Relaxed structures: P4/mmm MnPt(001) on Fd-3m Ge(100)

1 cell of MnPt(001) on 1 of Ge(100), with [1-10] along [011]; the film is strained by +0.1% and +0.1% in the plane and −0.1% along its normal. The learned potential PET-MAD placed the film on the substrate, for up to three pairs of terminations. DFT then relaxed up to 6 Å on each side of the interface, with the rest of the substrate held and the rest of the film rigid, and the same atoms of each slab alone.

The interface (16 Ge, 2 H, 8 Mn and 8 Pt atoms), relaxed in r2SCAN+rVV10:
34
Lattice="4.0008 0 0 0 4.0008 0 0 0 50.4" pbc="T T F"
H 1.194 2.016 6.938
H 2.812 2.007 6.943
Ge 0.005 2.009 7.883
Ge 0.003 0.008 9.26
Ge 2.004 0.005 10.669
Ge 2.001 2.005 12.09
Ge 0 2 13.507
Ge 0 0 14.921
Ge 2 0 16.336
Ge 2 2 17.75
Ge 0 2 19.165
Ge 0 0 20.579
Ge 2 0 21.994
Ge 2 2 23.408
Ge 4 1.993 24.818
Ge 3.997 3.993 26.225
Ge 1.996 3.988 27.626
Ge 1.998 1.987 29.069
Mn 3.999 1.983 30.71
Mn 1.999 3.983 30.788
Pt 3.999 3.982 32.525
Pt 1.999 1.982 32.566
Mn 3.999 1.981 34.39
Mn 1.998 3.982 34.388
Pt 1.998 1.981 36.202
Pt 3.999 3.981 36.202
Mn 3.999 1.981 38.024
Mn 1.998 3.981 38.024
Pt 1.998 1.981 39.846
Pt 3.999 3.981 39.846
Mn 3.999 1.981 41.668
Mn 1.998 3.981 41.668
Pt 1.998 1.981 43.49
Pt 3.999 3.981 43.49

The slab of Fd-3m Ge(100) alone (16 Ge and 2 H atoms), relaxed in r2SCAN+rVV10:
18
Lattice="4.0008 0 0 0 4.0008 0 0 0 35.84" pbc="T T F"
H 1.194 2.016 6.844
H 2.812 2.007 6.849
Ge 0.005 2.009 7.789
Ge 0.003 0.008 9.166
Ge 2.004 0.005 10.575
Ge 2.001 2.005 11.996
Ge 0 2 13.413
Ge 0 0 14.827
Ge 2 0 16.242
Ge 2 2 17.656
Ge 0 2 19.071
Ge 0 0 20.485
Ge 2 0 21.9
Ge 2 2 23.314
Ge 0.001 1.999 24.741
Ge 3.999 3.999 26.175
Ge 2.026 3.998 27.653
Ge 1.21 1.998 28.887

The strained slab of P4/mmm MnPt(001) alone (8 Mn and 8 Pt atoms), relaxed in r2SCAN+rVV10:
16
Lattice="4.0008 0 0 0 4.0008 0 0 0 25.92" pbc="T T F"
Mn 3.998 1.979 6.579
Mn 1.997 3.98 6.579
Pt 1.997 1.979 8.37
Pt 3.998 3.98 8.37
Mn 3.998 1.979 10.232
Mn 1.997 3.98 10.232
Pt 1.997 1.979 12.049
Pt 3.998 3.98 12.049
Mn 3.998 1.979 13.871
Mn 1.997 3.98 13.871
Pt 1.997 1.979 15.693
Pt 3.998 3.98 15.693
Mn 3.998 1.979 17.515
Mn 1.997 3.98 17.515
Pt 1.997 1.979 19.337
Pt 3.998 3.98 19.337

The interface (16 Ge, 2 H, 8 Mn and 8 Pt atoms), relaxed in r2SCAN+rVV10:
34
Lattice="4.0008 0 0 0 4.0008 0 0 0 50.4" pbc="T T F"
H 1.194 2.016 6.897
H 2.812 2.007 6.902
Ge 0.005 2.009 7.841
Ge 0.003 0.008 9.219
Ge 2.004 0.005 10.628
Ge 2.001 2.005 12.049
Ge 0 2 13.466
Ge 0 0 14.88
Ge 2 0 16.295
Ge 2 2 17.709
Ge 0 2 19.124
Ge 0 0 20.538
Ge 2 0 21.953
Ge 2 2 23.367
Ge 4 1.995 24.793
Ge 3.996 3.995 26.215
Ge 1.996 3.992 27.636
Ge 1.993 1.99 29.129
Pt 3.993 1.989 30.685
Pt 1.992 3.99 30.815
Mn 3.993 3.989 32.539
Mn 1.993 1.989 32.576
Pt 3.993 1.989 34.395
Pt 1.992 3.989 34.407
Mn 1.992 1.989 36.219
Mn 3.993 3.989 36.219
Pt 3.993 1.989 38.041
Pt 1.992 3.989 38.041
Mn 1.992 1.989 39.863
Mn 3.993 3.989 39.863
Pt 3.993 1.989 41.685
Pt 1.992 3.989 41.685
Mn 1.992 1.989 43.507
Mn 3.993 3.989 43.507

The strained slab of P4/mmm MnPt(001) alone (8 Mn and 8 Pt atoms), relaxed in r2SCAN+rVV10:
16
Lattice="4.0008 0 0 0 4.0008 0 0 0 25.92" pbc="T T F"
Pt 3.992 1.987 6.678
Pt 1.992 3.988 6.678
Mn 1.992 1.987 8.348
Mn 3.992 3.988 8.348
Pt 3.992 1.987 10.246
Pt 1.992 3.988 10.246
Mn 1.992 1.987 12.049
Mn 3.992 3.987 12.049
Pt 3.992 1.987 13.871
Pt 1.992 3.987 13.871
Mn 1.992 1.987 15.693
Mn 3.992 3.987 15.693
Pt 3.992 1.987 17.515
Pt 1.992 3.987 17.515
Mn 1.992 1.987 19.337
Mn 3.992 3.987 19.337
